Relaxed structures from a DFT study of a free-standing 0.23 nm thick (110) film of MoSi2 (I4/mmm); 1 atomic layer

They can include metastable forms, forms that only their symmetry keeps from distorting, and reference structures, such as a clean host or a free molecule. Many lattices were held, and may come from another functional.

A film (1 Mo and 2 Si atoms), relaxed in PBEsol:
3
Lattice="4.5187 0 0 2.2478 3.9199 0 0 0 15" pbc="T T F"
Mo 0 0 7.5
Si 2.261 1.31 7.5
Si 4.506 2.61 7.5

A film (1 Mo and 2 Si atoms), relaxed in r2SCAN:
3
Lattice="4.5187 0 0 2.2478 3.9199 0 0 0 15" pbc="T T F"
Mo 0 0 7.5
Si 2.264 1.311 7.5
Si 4.503 2.609 7.5

A film (1 Mo and 2 Si atoms, net moment 2.2 μB), relaxed in r2SCAN:
3
Lattice="4.5187 0 0 2.2478 3.9199 0 0 0 15" pbc="T T F"
Mo 0 0 7.5
Si 2.255 1.307 7.5
Si 4.511 2.613 7.5
